Relaxed structures: Ge0.9375Sn0.0625/Si0.53125Ge0.46875 on Si0.25Ge0.75(001)

Each layer is strained to the substrate's lattice, and an alloy is one quasirandom cell.

A superlattice of the two layers (Ge67Si27Sn2), relaxed in r2SCAN:
96
Lattice="7.9139 0 0 0 7.9139 0 0 0 33.8049" pbc="T T T"
Ge 3.954 0.02 0.745
Ge 3.964 3.937 0.725
Ge 7.909 3.984 0.717
Ge 0.005 7.887 0.737
Ge 1.98 3.961 2.131
Ge 5.936 3.961 2.168
Ge 1.979 7.909 2.18
Ge 5.936 7.909 2.175
Ge 1.98 2.005 3.569
Ge 5.934 1.98 3.6
Ge 1.982 5.907 3.587
Ge 5.929 5.933 3.618
Ge 0.017 1.999 4.996
Ge 3.939 1.998 5.028
Ge 0.016 5.913 5.033
Ge 3.938 5.914 5.044
Ge 0.078 0.022 6.391
Ge 3.869 0.003 6.429
Ge 7.913 3.93 6.481
Ge 3.956 3.951 6.516
Ge 1.954 0.024 7.922
Sn 5.949 0.018 7.942
Ge 1.958 3.938 7.937
Ge 5.954 3.928 7.947
Ge 1.894 5.94 9.323
Ge 1.973 1.981 9.417
Ge 6.031 5.84 9.416
Ge 5.932 2.062 9.508
Ge 0.017 1.999 10.899
Ge 3.934 2.003 10.906
Ge 0.027 5.915 10.888
Sn 3.939 5.921 10.887
Ge 0 0.002 12.318
Ge 3.959 0.088 12.395
Ge 3.933 3.877 12.437
Ge 0.027 3.956 12.36
Ge 1.965 0.019 13.788
Ge 5.951 0.02 13.795
Ge 1.965 3.938 13.84
Ge 5.95 3.94 13.802
Ge 1.984 5.948 15.218
Ge 5.929 5.939 15.218
Ge 1.964 1.965 15.257
Ge 5.949 1.977 15.255
Ge 0.003 5.941 16.642
Ge 0.003 1.973 16.679
Ge 3.953 1.971 16.688
Ge 3.952 5.943 16.672
Si 3.935 3.964 18.049
Ge 0.024 3.963 18.078
Ge 0.022 7.909 18.088
Si 3.938 7.907 18.07
Si 2.017 3.961 19.432
Ge 5.897 3.961 19.45
Si 2.011 7.909 19.446
Ge 5.904 7.909 19.468
Si 2.019 1.984 20.762
Si 5.899 1.984 20.826
Si 1.975 5.929 20.769
Si 5.942 5.929 20.834
Ge 0.018 2.007 22.129
Si 0.018 5.908 22.124
Si 3.941 1.981 22.16
Ge 3.94 5.934 22.178
Si 3.926 0.032 23.518
Si 3.927 3.926 23.518
Si 0.032 3.987 23.51
Ge 0.032 7.883 23.511
Si 2.007 0.002 24.883
Ge 5.906 0.002 24.887
Si 1.982 3.957 24.86
Ge 5.933 3.957 24.863
Ge 1.958 1.984 26.248
Ge 2.022 5.931 26.246
Ge 5.955 1.985 26.311
Ge 5.893 5.93 26.31
Si 0.019 1.98 27.658
Ge 3.936 1.986 27.709
Ge 0.02 5.935 27.657
Si 3.936 5.929 27.707
Ge 0.036 0.032 29.051
Ge 0.035 3.926 29.056
Si 3.923 3.987 29.065
Si 3.923 7.885 29.051
Si 2.007 0 30.439
Ge 5.907 -0.001 30.423
Si 2.005 3.957 30.447
Ge 5.909 3.957 30.434
Si 2.02 1.976 31.772
Si 5.897 1.973 31.8
Si 1.957 5.938 31.769
Si 5.958 5.941 31.798
Ge 0.004 1.973 33.119
Si 3.956 1.974 33.147
Si 0.004 5.941 33.127
Ge 3.955 5.94 33.132
